Relaxed structures from a DFT study of Mg on Si's site in free-standing monolayer MoSi2N4

They can include metastable forms and reference structures, such as a clean host or a free molecule. Learned potentials proposed many of the starting structures, and made any amorphous part.

A slab (MgMo36N144Si71, charge -1, net moment 1 μB), relaxed in r2SCAN+rVV10:
252
Lattice="17.3378 0 0 -8.6689 15.015 0 0 0 23" pbc="T T F"
N 7.222 0.834 7.949
N 10.115 0.834 7.949
N 8.669 3.336 7.943
N 7.223 5.839 7.94
N 10.114 5.839 7.94
N -2.889 8.34 7.949
N 2.888 8.34 7.948
N 5.779 8.342 7.943
N 8.669 8.343 7.94
N 11.559 8.342 7.943
N -4.336 10.846 7.948
N -1.445 10.844 7.95
N 1.445 10.844 7.95
N 4.335 10.846 7.949
N 0 13.347 7.95
N 1.445 0.834 7.964
N 4.33 0.835 7.961
N 13.007 0.835 7.962
N 15.892 0.834 7.964
N 0 3.338 7.964
N 2.885 3.335 7.966
N 5.776 3.336 7.95
N 11.562 3.336 7.951
N 14.452 3.335 7.967
N -1.444 5.836 7.961
N 1.443 5.836 7.961
N 4.332 5.837 7.95
N 13.005 5.837 7.95
N 0 8.339 7.953
N 7.225 10.848 7.95
N 10.112 10.848 7.95
N -2.892 13.348 7.953
N 2.892 13.348 7.953
N -5.782 13.35 7.961
N 5.782 13.35 7.962
N 8.669 13.352 7.967
Si 8.669 1.668 8.448
Si 7.223 4.171 8.445
Si 10.115 4.171 8.446
Si 5.778 6.673 8.445
Si 8.669 6.674 8.441
Si 11.559 6.673 8.445
Si -4.334 9.176 8.447
Si 4.334 9.176 8.447
Si 7.224 9.177 8.445
Si 10.113 9.177 8.445
Si 0 1.669 8.465
Si 2.886 1.668 8.476
Si 5.777 1.668 8.456
Si 11.561 1.668 8.457
Si 14.451 1.668 8.476
Si -1.443 4.169 8.476
Si 1.442 4.169 8.476
Si 4.331 4.169 8.46
Si 13.006 4.169 8.46
Si -2.888 6.672 8.456
Si 0 6.671 8.464
Si 2.888 6.672 8.456
Si -1.445 9.175 8.453
Si 1.444 9.175 8.453
Si -5.781 11.681 8.456
Si -2.891 11.679 8.453
Si 0 11.679 8.453
Si 2.89 11.679 8.453
Si 5.78 11.681 8.457
Si 8.669 11.682 8.46
Si -7.225 14.184 8.476
Si -4.337 14.182 8.464
Si -1.446 14.181 8.453
Si 1.446 14.181 8.454
Si 4.336 14.182 8.464
Si 7.225 14.184 8.476
N 0 1.669 10.191
N 2.887 1.665 10.207
N 5.778 1.667 10.187
N 8.669 1.667 10.178
N 11.56 1.667 10.187
N 14.451 1.665 10.207
N -1.441 4.17 10.207
N 1.44 4.17 10.207
N 4.33 4.168 10.19
N 7.223 4.171 10.176
N 10.114 4.171 10.176
N 13.008 4.168 10.19
N -2.888 6.673 10.187
N 0 6.674 10.194
N 2.887 6.673 10.187
N 5.779 6.673 10.176
N 8.669 6.673 10.172
N 11.558 6.672 10.176
N -4.333 9.177 10.178
N -1.444 9.177 10.184
N 1.443 9.177 10.184
N 4.333 9.177 10.178
N 7.225 9.177 10.176
N 10.113 9.177 10.176
N -5.779 11.681 10.187
N -2.889 11.679 10.184
N 0 11.679 10.184
N 2.888 11.679 10.184
N 5.778 11.681 10.187
N 8.669 11.684 10.19
N -7.223 14.185 10.207
N -4.334 14.181 10.194
N -1.445 14.18 10.184
N 1.444 14.18 10.184
N 4.334 14.181 10.195
N 7.222 14.185 10.207
Mo 5.782 -0.001 11.432
Mo 8.669 -0.001 11.426
Mo 11.556 -0.001 11.432
Mo 4.334 2.5 11.438
Mo 7.226 2.504 11.42
Mo 10.111 2.504 11.42
Mo 13.003 2.5 11.438
Mo -2.887 5.007 11.438
Mo 2.887 5.007 11.438
Mo 5.778 5.004 11.422
Mo 8.669 5.006 11.417
Mo 11.56 5.004 11.423
Mo -4.337 7.509 11.42
Mo -1.445 7.51 11.432
Mo 1.445 7.51 11.432
Mo 4.336 7.509 11.42
Mo 7.225 7.507 11.417
Mo 10.113 7.507 11.417
Mo -5.78 10.008 11.42
Mo -2.889 10.011 11.426
Mo 0 10.011 11.429
Mo 2.889 10.011 11.426
Mo 5.779 10.008 11.42
Mo 8.669 10.012 11.422
Mo -7.222 12.514 11.438
Mo -4.333 12.511 11.432
Mo -1.444 12.512 11.429
Mo 1.444 12.512 11.429
Mo 4.332 12.511 11.432
Mo 7.221 12.514 11.438
Mo 0 0.014 11.457
Mo -1.433 2.496 11.457
Mo 1.433 2.496 11.456
Mo 0 5.009 11.45
Mo -5.776 15.013 11.45
Mo 5.776 15.013 11.451
N 0 1.669 12.631
N 2.899 1.664 12.694
N 5.793 1.672 12.665
N 8.669 1.672 12.663
N 11.544 1.672 12.666
N 14.438 1.664 12.695
N -1.446 4.182 12.694
N 1.445 4.182 12.694
N 4.339 4.174 12.671
N 7.227 4.174 12.661
N 10.111 4.174 12.661
N 12.999 4.174 12.671
N -2.9 6.684 12.665
N 0 6.684 12.68
N 2.9 6.684 12.665
N 5.783 6.675 12.661
N 8.669 6.674 12.66
N 11.555 6.675 12.661
N -4.338 9.174 12.662
N -1.447 9.18 12.672
N 1.446 9.18 12.672
N 4.337 9.174 12.663
N 7.225 9.172 12.661
N 10.113 9.172 12.661
N -5.776 11.665 12.665
N -2.888 11.676 12.672
N 0 11.679 12.673
N 2.887 11.676 12.672
N 5.775 11.665 12.665
N 8.669 11.673 12.671
N -7.216 14.175 12.694
N -4.325 14.176 12.68
N -1.441 14.18 12.672
N 1.441 14.18 12.672
N 4.325 14.176 12.681
N 7.215 14.175 12.695
Si 5.799 1.67 14.402
Si 8.669 1.671 14.398
Si 11.539 1.669 14.403
Si 4.325 4.166 14.41
Si 7.224 4.173 14.396
Si 10.114 4.173 14.397
Si 13.012 4.165 14.411
Si -2.901 6.69 14.402
Si 0 6.679 14.425
Si 2.9 6.69 14.402
Si 5.781 6.672 14.396
Si 8.669 6.673 14.394
Si 11.556 6.672 14.396
Si -4.337 9.175 14.397
Si -1.446 9.179 14.408
Si 1.445 9.179 14.409
Si 4.336 9.175 14.398
Si 7.226 9.175 14.396
Si 10.111 9.175 14.396
Si -5.771 11.661 14.402
Si -2.888 11.677 14.408
Si 0 11.679 14.409
Si 2.887 11.677 14.409
Si 5.77 11.661 14.402
Si 8.669 11.689 14.41
Si -4.33 14.178 14.425
Si -1.443 14.18 14.409
Si 1.442 14.18 14.409
Si 4.329 14.178 14.426
Si 2.902 1.637 14.459
Si 14.435 1.636 14.46
Si -1.424 4.197 14.459
Si 1.423 4.197 14.459
Si -7.191 14.187 14.459
Si 7.19 14.187 14.46
Mg 0 1.669 14.74
N 4.398 0.83 14.904
N 7.24 0.834 14.9
N 10.097 0.834 14.9
N 12.939 0.83 14.905
N 2.897 3.341 14.911
N 5.788 3.341 14.895
N 8.669 3.34 14.893
N 11.549 3.341 14.896
N 14.44 3.34 14.911
N 4.343 5.845 14.895
N 7.227 5.841 14.894
N 10.11 5.841 14.894
N 12.995 5.845 14.895
N -1.473 5.896 14.904
N 1.473 5.897 14.904
N 5.782 8.34 14.893
N 8.669 8.338 14.894
N 11.555 8.34 14.893
N -2.898 8.356 14.899
N 0 8.357 14.907
N 2.897 8.356 14.899
N -4.327 10.831 14.899
N -1.443 10.845 14.906
N 1.442 10.845 14.906
N 4.326 10.83 14.9
N 7.223 10.834 14.895
N 10.114 10.834 14.895
N -5.744 13.294 14.904
N -2.876 13.339 14.908
N 0 13.345 14.906
N 2.876 13.339 14.908
N 5.743 13.294 14.905
N 8.669 13.339 14.91
N 1.657 0.712 15.059
N 15.68 0.712 15.06
N 0 3.582 15.059

A slab (MgMo36N144Si71, charge -1, net moment 1 μB), relaxed in HSE06:
252
Lattice="17.2989 0 0 -8.6494 14.9813 0 0 0 23" pbc="T T F"
N 1.442 0.832 7.975
N 4.32 0.833 7.973
N 7.206 0.832 7.96
N 10.093 0.832 7.96
N 12.978 0.833 7.973
N 15.857 0.832 7.975
N 0 3.33 7.975
N 2.878 3.327 7.979
N 5.763 3.328 7.962
N 8.649 3.329 7.954
N 11.536 3.328 7.962
N 14.42 3.327 7.979
N -1.44 5.822 7.973
N 1.44 5.822 7.973
N 4.322 5.823 7.962
N 7.207 5.826 7.951
N 10.092 5.826 7.951
N 12.976 5.823 7.962
N -2.882 8.321 7.96
N 0 8.32 7.964
N 2.882 8.321 7.96
N 5.766 8.323 7.954
N 8.649 8.324 7.951
N 11.533 8.323 7.954
N -4.326 10.822 7.96
N -1.442 10.82 7.961
N 1.442 10.82 7.961
N 4.326 10.822 7.96
N 7.209 10.823 7.962
N 10.09 10.823 7.962
N -5.769 13.32 7.973
N -2.886 13.318 7.964
N 0 13.317 7.961
N 2.886 13.318 7.964
N 5.769 13.32 7.973
N 8.649 13.322 7.979
Si 0 1.665 8.476
Si 2.88 1.664 8.488
Si 5.764 1.664 8.469
Si 8.649 1.664 8.46
Si 11.535 1.664 8.469
Si 14.419 1.664 8.489
Si -1.439 4.159 8.488
Si 1.439 4.159 8.488
Si 4.321 4.16 8.473
Si 7.207 4.161 8.458
Si 10.092 4.161 8.458
Si 12.977 4.16 8.473
Si -2.882 6.657 8.469
Si 0 6.656 8.476
Si 2.882 6.657 8.469
Si 5.765 6.658 8.458
Si 8.649 6.658 8.454
Si 11.533 6.658 8.458
Si -4.325 9.155 8.46
Si -1.441 9.154 8.466
Si 1.441 9.154 8.466
Si 4.324 9.155 8.46
Si 7.208 9.156 8.458
Si 10.091 9.156 8.458
Si -5.767 11.654 8.469
Si -2.884 11.653 8.466
Si 0 11.652 8.465
Si 2.884 11.653 8.466
Si 5.767 11.654 8.469
Si 8.649 11.656 8.473
Si -1.443 14.149 8.466
Si 1.442 14.149 8.466
Si -7.209 14.152 8.488
Si -4.327 14.15 8.476
Si 4.326 14.15 8.477
Si 7.208 14.152 8.488
N 0 1.665 10.203
N 2.881 1.66 10.22
N 5.765 1.663 10.199
N 8.649 1.663 10.19
N 11.534 1.663 10.199
N 14.418 1.66 10.22
N -1.437 4.162 10.22
N 1.436 4.162 10.22
N 4.319 4.158 10.203
N 7.207 4.162 10.188
N 10.092 4.162 10.188
N 12.98 4.158 10.203
N -2.881 6.658 10.199
N 0 6.66 10.207
N 2.881 6.658 10.199
N 5.766 6.657 10.188
N 8.649 6.658 10.184
N 11.533 6.657 10.188
N -4.324 9.156 10.19
N -1.441 9.156 10.196
N 1.44 9.156 10.196
N 4.323 9.156 10.19
N 7.209 9.156 10.188
N 10.09 9.156 10.188
N -5.765 11.654 10.199
N -2.882 11.653 10.196
N 0 11.652 10.196
N 2.881 11.653 10.196
N 5.765 11.654 10.199
N 8.649 11.659 10.203
N -4.324 14.148 10.207
N -1.441 14.148 10.196
N 1.441 14.148 10.196
N 4.323 14.149 10.207
N -7.205 14.153 10.22
N 7.205 14.153 10.22
Mo 5.77 -0.001 11.431
Mo 8.649 -0.001 11.425
Mo 11.529 -0.001 11.431
Mo 4.325 2.493 11.437
Mo 7.21 2.498 11.419
Mo 10.089 2.498 11.419
Mo 12.973 2.493 11.437
Mo -2.88 4.996 11.437
Mo 0 5 11.45
Mo 2.88 4.996 11.437
Mo 5.765 4.993 11.422
Mo 8.649 4.995 11.416
Mo 11.534 4.993 11.422
Mo -1.442 7.494 11.431
Mo 1.442 7.494 11.431
Mo 4.327 7.492 11.419
Mo 7.209 7.49 11.416
Mo 10.09 7.49 11.416
Mo 12.972 7.492 11.419
Mo -5.767 9.985 11.419
Mo -2.883 9.988 11.425
Mo 0 9.989 11.428
Mo 2.882 9.988 11.425
Mo 5.766 9.985 11.419
Mo 8.649 9.989 11.421
Mo -7.204 12.486 11.437
Mo -4.322 12.482 11.431
Mo -1.441 12.484 11.428
Mo 1.44 12.484 11.428
Mo 4.322 12.482 11.431
Mo 7.204 12.486 11.437
Mo -5.761 14.978 11.45
Mo 5.76 14.978 11.45
Mo 0 0.014 11.457
Mo -1.43 2.49 11.457
Mo 1.43 2.49 11.457
N 0 1.665 12.611
N 8.649 1.668 12.649
N 7.21 4.164 12.648
N 10.088 4.164 12.648
N 5.77 6.659 12.647
N 8.649 6.658 12.646
N 11.529 6.659 12.647
N -4.328 9.153 12.649
N 4.328 9.153 12.649
N 7.209 9.152 12.647
N 10.09 9.152 12.647
N 2.894 1.658 12.68
N 5.781 1.668 12.651
N 11.518 1.668 12.652
N 14.404 1.658 12.68
N -1.442 4.174 12.68
N 1.442 4.174 12.68
N 4.329 4.164 12.657
N 12.97 4.164 12.658
N -2.893 6.669 12.651
N 0 6.67 12.666
N 2.893 6.669 12.651
N -1.443 9.159 12.658
N 1.443 9.159 12.658
N -5.762 11.638 12.651
N -2.881 11.649 12.658
N 2.88 11.649 12.658
N 5.762 11.638 12.651
N 8.649 11.648 12.657
N 0 11.652 12.659
N -7.197 14.143 12.68
N -4.314 14.143 12.666
N -1.438 14.148 12.658
N 1.437 14.148 12.659
N 4.314 14.143 12.667
N 7.196 14.143 12.68
Si 2.897 1.633 14.446
Si 14.402 1.633 14.447
Si 5.786 1.666 14.388
Si 8.65 1.667 14.383
Si 11.513 1.666 14.388
Si -1.421 4.189 14.446
Si 1.42 4.189 14.446
Si 4.316 4.156 14.396
Si 7.208 4.164 14.382
Si 10.091 4.164 14.382
Si 12.983 4.156 14.397
Si -2.895 6.675 14.388
Si 0 6.664 14.411
Si 2.894 6.675 14.388
Si 5.768 6.657 14.382
Si 8.649 6.658 14.38
Si 11.53 6.657 14.382
Si -4.327 9.154 14.383
Si -1.442 9.158 14.394
Si 1.442 9.158 14.394
Si 4.327 9.154 14.383
Si 7.21 9.154 14.382
Si 10.089 9.154 14.382
Si -5.757 11.634 14.388
Si 5.757 11.634 14.388
Si -2.881 11.65 14.394
Si 0 11.652 14.394
Si 2.881 11.65 14.394
Si 8.649 11.663 14.396
Si -4.32 14.146 14.411
Si -1.439 14.148 14.394
Si 1.439 14.149 14.395
Si 4.319 14.146 14.411
Si -7.173 14.154 14.446
Si 7.173 14.154 14.446
Mg 0 1.664 14.75
N 4.389 0.828 14.891
N 7.224 0.832 14.887
N 10.075 0.832 14.887
N 12.91 0.828 14.892
N 2.89 3.333 14.896
N 5.775 3.334 14.882
N 8.649 3.333 14.88
N 11.524 3.334 14.883
N 14.409 3.333 14.897
N 4.333 5.831 14.883
N 7.211 5.828 14.881
N 10.088 5.828 14.881
N 12.966 5.831 14.883
N -1.47 5.883 14.891
N 1.47 5.883 14.891
N -2.891 8.337 14.887
N 0 8.338 14.895
N 2.891 8.337 14.887
N 5.769 8.321 14.88
N 8.649 8.319 14.881
N 11.529 8.321 14.88
N -4.317 10.806 14.887
N -1.44 10.821 14.893
N 1.44 10.821 14.893
N 4.317 10.806 14.887
N 7.208 10.81 14.882
N 10.091 10.81 14.882
N -5.731 13.263 14.891
N -2.87 13.309 14.895
N 0 13.315 14.893
N 2.87 13.309 14.895
N 5.73 13.264 14.892
N 8.649 13.31 14.896
N 1.656 0.709 15.048
N 15.643 0.709 15.049
N 0 3.576 15.048

A slab (MgMo36N144Si71, charge -2), relaxed in r2SCAN+rVV10:
252
Lattice="17.3378 0 0 -8.6689 15.015 0 0 0 23" pbc="T T F"
N 1.445 0.834 7.949
N 4.331 0.835 7.948
N 7.222 0.834 7.938
N 10.115 0.834 7.938
N 13.006 0.835 7.948
N 15.892 0.834 7.95
N 0 3.338 7.949
N 5.776 3.336 7.938
N 8.669 3.336 7.932
N 11.561 3.336 7.939
N -1.444 5.836 7.948
N 1.443 5.836 7.948
N 4.332 5.837 7.938
N 7.223 5.839 7.929
N 10.114 5.839 7.929
N 13.005 5.837 7.939
N -2.889 8.341 7.937
N 0 8.339 7.943
N 2.888 8.341 7.937
N 5.778 8.342 7.932
N 8.669 8.343 7.929
N 11.559 8.342 7.932
N -4.335 10.846 7.937
N -1.445 10.844 7.94
N 1.445 10.844 7.94
N 4.335 10.846 7.938
N 7.224 10.847 7.939
N 10.113 10.847 7.938
N -5.782 13.35 7.948
N -2.892 13.348 7.943
N 0 13.347 7.94
N 2.891 13.348 7.943
N 5.781 13.35 7.948
N 2.886 3.335 7.952
N 14.451 3.335 7.953
N 8.669 13.351 7.953
Si 8.669 1.668 8.444
Si 7.222 4.17 8.442
Si 10.115 4.17 8.442
Si 5.777 6.673 8.441
Si 8.669 6.674 8.438
Si 11.56 6.673 8.442
Si -4.334 9.177 8.444
Si -1.445 9.175 8.45
Si 1.444 9.175 8.45
Si 4.333 9.176 8.444
Si 7.224 9.178 8.442
Si 10.113 9.178 8.441
Si -2.891 11.68 8.45
Si 0 11.679 8.45
Si 0 1.669 8.461
Si 2.886 1.668 8.471
Si 5.776 1.668 8.452
Si 11.562 1.668 8.453
Si 14.452 1.668 8.471
Si -1.443 4.168 8.471
Si 1.442 4.168 8.471
Si 4.33 4.169 8.455
Si 13.007 4.169 8.456
Si -2.888 6.671 8.452
Si 0 6.67 8.46
Si 2.887 6.671 8.452
Si -5.781 11.682 8.452
Si 2.89 11.68 8.45
Si 5.78 11.682 8.452
Si 8.669 11.683 8.455
Si -7.226 14.185 8.471
Si -4.338 14.183 8.46
Si -1.447 14.181 8.45
Si 1.446 14.181 8.45
Si 4.337 14.183 8.46
Si 7.225 14.185 8.471
N 0 1.669 10.181
N 2.886 1.666 10.196
N 5.776 1.667 10.179
N 8.669 1.667 10.171
N 11.561 1.667 10.179
N 14.452 1.666 10.197
N -1.441 4.169 10.196
N 1.44 4.169 10.196
N 4.33 4.169 10.182
N 7.223 4.171 10.169
N 10.114 4.171 10.169
N 13.007 4.169 10.182
N -2.888 6.672 10.179
N 0 6.671 10.187
N 2.887 6.672 10.179
N 5.779 6.673 10.169
N 8.669 6.673 10.166
N 11.558 6.673 10.169
N -4.333 9.177 10.171
N -1.444 9.176 10.178
N 1.443 9.176 10.178
N 4.333 9.177 10.171
N 7.224 9.177 10.169
N 10.113 9.177 10.169
N -5.78 11.682 10.179
N -2.889 11.68 10.178
N 0 11.679 10.178
N 2.889 11.68 10.178
N 5.779 11.682 10.179
N 8.669 11.683 10.182
N -7.224 14.186 10.196
N -4.337 14.182 10.187
N -1.446 14.18 10.178
N 1.445 14.18 10.178
N 4.336 14.182 10.188
N 7.223 14.186 10.196
Mo 0 0.016 11.447
Mo 2.887 0.001 11.446
Mo 5.779 0 11.427
Mo 8.669 0 11.421
Mo 11.558 0 11.428
Mo 14.45 0.001 11.446
Mo -1.432 2.495 11.447
Mo 1.431 2.495 11.447
Mo 4.331 2.502 11.433
Mo 7.224 2.504 11.415
Mo 10.113 2.504 11.415
Mo 13.006 2.502 11.433
Mo -2.888 5.003 11.433
Mo 0 5.003 11.446
Mo 2.887 5.003 11.433
Mo 5.778 5.005 11.417
Mo 8.669 5.006 11.412
Mo 11.559 5.005 11.418
Mo -4.336 7.508 11.415
Mo -1.445 7.508 11.427
Mo 1.445 7.508 11.427
Mo 4.335 7.508 11.415
Mo 7.224 7.507 11.412
Mo 10.113 7.507 11.412
Mo -5.78 10.009 11.415
Mo -2.89 10.01 11.421
Mo 0 10.01 11.424
Mo 2.889 10.01 11.421
Mo 5.78 10.009 11.415
Mo 8.669 10.011 11.417
Mo -7.225 12.516 11.433
Mo -4.335 12.513 11.427
Mo -1.445 12.513 11.424
Mo 1.444 12.513 11.424
Mo 4.334 12.513 11.427
Mo 7.224 12.516 11.433
N 0 1.669 12.64
N 2.894 1.666 12.696
N 5.792 1.673 12.664
N 8.669 1.672 12.66
N 11.546 1.673 12.664
N 14.443 1.666 12.696
N -1.446 4.176 12.696
N 1.445 4.176 12.696
N 4.339 4.174 12.669
N 7.227 4.174 12.658
N 10.111 4.174 12.658
N 12.998 4.174 12.669
N -2.9 6.682 12.664
N 0 6.681 12.678
N 2.899 6.682 12.664
N 5.783 6.675 12.658
N 8.669 6.674 12.656
N 11.555 6.675 12.658
N -4.338 9.174 12.659
N -1.447 9.178 12.669
N 1.446 9.178 12.669
N 4.337 9.174 12.66
N 7.225 9.172 12.658
N 10.113 9.172 12.658
N -5.777 11.666 12.664
N -2.889 11.676 12.669
N 0 11.679 12.669
N 2.888 11.676 12.669
N 5.776 11.665 12.664
N 8.669 11.673 12.669
N -7.22 14.178 12.696
N -4.328 14.177 12.678
N -1.442 14.181 12.669
N 1.442 14.181 12.669
N 4.327 14.177 12.679
N 7.219 14.178 12.696
Si 5.797 1.669 14.397
Si 8.669 1.67 14.392
Si 11.54 1.669 14.397
Si 4.323 4.165 14.405
Si 7.223 4.173 14.391
Si 10.114 4.173 14.391
Si 13.014 4.164 14.405
Si -2.899 6.689 14.397
Si 0 6.678 14.42
Si 2.899 6.689 14.397
Si 5.78 6.672 14.39
Si 8.669 6.673 14.388
Si 11.557 6.672 14.391
Si -4.336 9.175 14.392
Si -1.446 9.178 14.403
Si 1.445 9.178 14.403
Si 4.335 9.175 14.392
Si 7.226 9.176 14.39
Si 10.111 9.176 14.39
Si -5.771 11.663 14.397
Si -2.888 11.677 14.403
Si 0 11.679 14.403
Si 2.888 11.677 14.403
Si 5.77 11.663 14.397
Si 8.669 11.691 14.405
Si -4.331 14.179 14.42
Si -1.443 14.181 14.403
Si 1.442 14.181 14.403
Si 4.33 14.179 14.42
Si 2.898 1.635 14.455
Si 14.438 1.635 14.456
Si -1.421 4.195 14.455
Si 1.421 4.195 14.455
Si -7.191 14.19 14.455
Si 7.19 14.19 14.455
Mg -0.001 1.669 14.7
N 4.399 0.83 14.908
N 7.24 0.834 14.901
N 10.097 0.834 14.901
N 12.938 0.829 14.908
N 2.897 3.341 14.915
N 5.788 3.341 14.897
N 8.669 3.34 14.894
N 11.549 3.341 14.897
N 14.44 3.341 14.915
N 4.343 5.845 14.897
N 7.227 5.841 14.894
N 10.11 5.841 14.894
N 12.994 5.845 14.897
N -1.473 5.897 14.908
N 1.473 5.897 14.907
N 5.782 8.34 14.894
N 8.669 8.338 14.894
N 11.555 8.34 14.894
N -2.898 8.356 14.901
N 0 8.358 14.909
N 2.897 8.356 14.901
N -4.326 10.83 14.901
N -1.443 10.846 14.906
N 1.442 10.845 14.906
N 4.326 10.83 14.901
N 7.223 10.834 14.897
N 10.114 10.834 14.897
N -5.743 13.294 14.908
N -2.876 13.339 14.909
N 0 13.345 14.906
N 2.875 13.339 14.909
N 5.742 13.293 14.908
N 8.669 13.338 14.914
N 1.657 0.712 15.07
N 15.68 0.712 15.071
N 0 3.583 15.07
